Relaxed crystal structures

Mg3Si6P8 (P4332), relaxed in r2SCAN+rVV10:
{"group": "P4_332", "cell": {"a": 11.247}, "sites": [["Mg", "4b", 0.625, 0.625, 0.625], ["Mg", "8c", 0.9888, 0.9888, 0.9888], ["Si", "24e", 0.1805, 0.4203, 0.9514], ["P", "8c", 0.3962, 0.3962, 0.3962], ["P", "24e", 0.1388, 0.1245, 0.3867]]}

GaSi3P4 (P4332), relaxed in r2SCAN+rVV10:
{"group": "P4_332", "cell": {"a": 11.055}, "sites": [["Ga", "8c", 0.979, 0.979, 0.979], ["Si", "24e", 0.1811, 0.4125, 0.9631], ["P", "8c", 0.4034, 0.4034, 0.4034], ["P", "24e", 0.1562, 0.1285, 0.3808]]}

Cd3Si6P8 (P4332), relaxed in r2SCAN+rVV10:
{"group": "P4_332", "cell": {"a": 11.323}, "sites": [["Cd", "4b", 0.625, 0.625, 0.625], ["Cd", "8c", 0.9887, 0.9887, 0.9887], ["Si", "24e", 0.18, 0.4212, 0.9501], ["P", "8c", 0.3965, 0.3965, 0.3965], ["P", "24e", 0.1374, 0.1267, 0.3889]]}

CdSiP2 (Pmc21), relaxed in r2SCAN+rVV10:
{"group": "Pmc2_1", "cell": {"a": 3.739, "b": 7.003, "c": 6.448}, "sites": [["Cd", "2a", 0, 0.3293, 0], ["Si", "2b", 0.5, 0.8495, -0.0099], ["P", "2a", 0, 0.3181, 0.3934], ["P", "2b", 0.5, 0.8651, 0.3393]]}
